Relaxed surfaces of ONSc2 (R-3m)

Miller indices refer to the conventional cell with roughly a = 3.2 Å, c = 15.5 Å. A slab's termination, or an adsorbate's site, needn't be the most stable one. Unless it was free, the lattice is the bulk crystal's, which may come from another functional.

A (10-14) slab with Sc8O4 beyond the crystal's formula (3 N, 7 O and 14 Sc atoms), relaxed in r2SCAN:
24
Lattice="3.1556 0 0 0 6.3345 0 0 0 28.3831" pbc="T T F"
O 1.578 1.634 7.4
Sc 0 0.144 7.519
Sc 0 3.169 7.533
Sc 1.578 1.67 9.692
Sc 1.578 4.719 9.679
O 0 3.19 9.767
N 1.578 1.574 11.949
Sc 0 0.057 11.972
Sc 0 3.124 11.965
O 1.578 4.76 11.972
O 0 0 14.192
Sc 1.578 1.644 14.159
N 0 3.167 14.192
Sc 1.578 4.691 14.224
O 1.578 1.575 16.411
Sc 0 3.211 16.418
N 1.578 4.76 16.434
Sc 0 6.278 16.412
O 0 3.144 18.616
Sc 1.578 1.616 18.704
Sc 1.578 4.664 18.691
Sc 0 3.165 20.851
Sc 0 6.191 20.865
O 1.578 4.7 20.983

A (10-14) slab with Sc12O6 beyond the crystal's formula (6 N, 12 O and 24 Sc atoms), relaxed in r2SCAN:
42
Lattice="6.3112 0 0 0 6.3345 0 0 0 26.1477" pbc="T T F"
Sc 0.003 0.173 7.386
O 1.58 1.622 7.394
O 4.74 1.624 7.398
Sc 3.16 0.052 7.549
Sc 3.158 3.108 7.488
Sc 0.006 3.207 7.567
N 3.158 0.017 9.694
Sc 1.612 1.614 9.693
Sc 4.71 1.607 9.699
Sc 1.616 4.773 9.672
Sc 4.699 4.771 9.679
O 0.004 3.214 9.76
O 3.158 3.162 9.752
Sc 3.152 0.065 11.874
Sc 0.012 0.063 12.005
N 1.569 1.585 11.953
N 4.745 1.584 11.961
Sc 0.006 3.12 11.966
Sc 3.152 3.122 11.969
O 1.578 4.765 11.974
O 4.737 4.761 11.978
Sc 4.721 4.7 14.143
O 6.308 0.001 14.17
Sc 1.582 1.641 14.179
Sc 4.728 1.642 14.182
N 3.164 3.178 14.195
N 6.299 3.178 14.187
O 3.156 6.332 14.174
Sc 1.581 4.698 14.273
O 4.729 1.549 16.387
O 1.575 1.6 16.395
Sc 0.023 3.156 16.449
Sc 3.121 3.149 16.455
N 1.576 4.746 16.454
Sc 0.035 6.326 16.469
Sc 3.117 6.324 16.476
Sc 4.728 1.556 18.581
Sc 1.573 4.711 18.599
Sc 1.575 1.655 18.66
O 6.305 3.138 18.749
O 3.153 3.141 18.754
Sc 4.73 4.589 18.762

A (10-14) slab with Sc4O2 beyond the crystal's formula (5 N, 7 O and 14 Sc atoms), relaxed in r2SCAN:
26
Lattice="3.1556 0 0 0 6.3345 0 0 0 28.3831" pbc="T T F"
Sc 0 0.068 7.54
O 1.578 1.619 7.475
Sc 0 3.131 7.547
N 0 0.014 9.715
Sc 1.578 1.549 9.744
O 0 3.178 9.734
Sc 1.578 4.819 9.72
Sc 0 0.059 11.897
N 1.578 1.592 11.979
Sc 0 3.122 11.964
O 1.578 4.76 11.976
O 0 0 14.192
Sc 1.578 1.631 14.15
N 0 3.167 14.192
Sc 1.578 4.703 14.233
O 1.578 1.575 16.407
Sc 0 3.213 16.419
N 1.578 4.743 16.405
Sc 0 6.275 16.486
O 0 3.156 18.649
Sc 1.578 4.785 18.639
Sc 1.578 1.516 18.663
N 0 6.32 18.668
Sc 0 3.203 20.836
Sc 0 6.267 20.843
O 1.578 4.716 20.908

A (10-14) slab with Sc4O2 beyond the crystal's formula (8 N, 10 O and 20 Sc atoms), relaxed in r2SCAN:
38
Lattice="6.3112 0 0 3.1556 6.3345 0 0 0 23.9122" pbc="T T F"
N 4.733 1.591 7.482
Sc 3.206 3.143 7.533
Sc 6.261 3.143 7.533
O 4.733 4.704 7.479
O 7.889 4.72 7.486
Sc 6.364 6.318 7.545
Sc 9.414 6.318 7.545
Sc 1.578 1.521 9.744
Sc 4.733 1.512 9.683
O 3.164 3.155 9.723
O 6.303 3.155 9.723
Sc 4.733 4.79 9.738
Sc 7.889 4.784 9.742
N 3.154 6.32 9.716
N 6.313 6.32 9.716
O 4.733 1.573 11.946
Sc 3.157 6.266 11.92
Sc 6.31 6.266 11.92
O 1.578 1.571 11.967
Sc 3.157 3.213 11.993
Sc 6.31 3.213 11.993
N 4.733 4.739 11.956
N 7.889 4.739 11.956
Sc 1.578 1.632 14.229
Sc 4.733 1.623 14.168
N 3.154 3.159 14.196
N 6.313 3.159 14.196
Sc 4.733 4.688 14.174
Sc 7.889 4.695 14.171
O 3.164 6.323 14.189
O 6.303 6.323 14.189
Sc 0.051 0.001 16.379
Sc 3.105 0.001 16.379
N 1.578 1.553 16.431
Sc 3.103 3.16 16.367
Sc 6.364 3.16 16.367
O 4.733 4.775 16.434
O 7.889 4.758 16.426

A (10-14) slab (6 N, 6 O and 12 Sc atoms), relaxed in r2SCAN:
24
Lattice="3.1556 0 0 0 6.3345 0 0 0 26.1477" pbc="T T F"
O 1.578 1.635 7.476
N 1.578 4.753 7.472
Sc 0 3.255 7.559
Sc 0 6.31 7.569
N 0 0.018 9.704
Sc 1.578 1.546 9.748
O 0 3.193 9.697
Sc 1.578 4.832 9.711
Sc 0 0.062 11.908
N 1.578 1.599 11.967
Sc 0 3.127 11.988
O 1.578 4.76 11.969
O 0 0.002 14.178
Sc 1.578 1.636 14.16
N 0 3.163 14.181
Sc 1.578 4.701 14.24
Sc 0 3.216 16.4
N 1.578 4.744 16.443
Sc 0 6.265 16.437
O 1.578 1.57 16.451
Sc 1.578 1.507 18.588
Sc 1.578 4.787 18.579
N 0 0.01 18.676
O 0 3.127 18.671

A (10-14) slab with Sc2O2 beyond the crystal's formula (10 N, 12 O and 22 Sc atoms), relaxed in r2SCAN:
44
Lattice="3.1556 0 0 0 12.669 0 0 0 28.3127" pbc="T T F"
Sc 1.578 11.236 7.488
O 0 12.416 7.562
Sc 0 9.43 9.607
N 1.578 11.059 9.633
Sc 0 -0.001 9.652
N 1.578 4.703 9.709
O 1.578 7.868 9.744
O 1.578 1.64 9.767
Sc 0 3.216 9.765
Sc 0 6.25 9.775
Sc 1.578 11.106 11.827
O 0 3.145 11.897
Sc 1.578 4.787 11.936
N 0 6.309 11.911
O 0 9.495 11.877
N 0 12.632 11.905
Sc 1.578 1.484 11.966
Sc 1.578 7.854 11.956
Sc 0 6.365 14.117
Sc 0 12.668 14.126
N 1.578 1.529 14.154
Sc 0 3.067 14.195
O 1.578 4.716 14.156
N 1.578 7.903 14.159
Sc 0 9.434 14.187
O 1.578 11.051 14.156
Sc 1.578 7.948 16.347
Sc 1.578 1.578 16.357
N 0 3.123 16.402
Sc 1.578 4.645 16.377
O 0 6.287 16.415
N 0 9.469 16.408
O 0 12.606 16.436
Sc 1.578 10.995 16.485
Sc 0 3.182 18.538
Sc 0 6.216 18.547
O 1.578 7.792 18.546
O 1.578 1.564 18.569
N 1.578 4.729 18.603
Sc 0 0.002 18.705
Sc 0 9.433 18.661
N 1.578 11.042 18.68
O 0 9.685 20.75
Sc 1.578 10.865 20.825
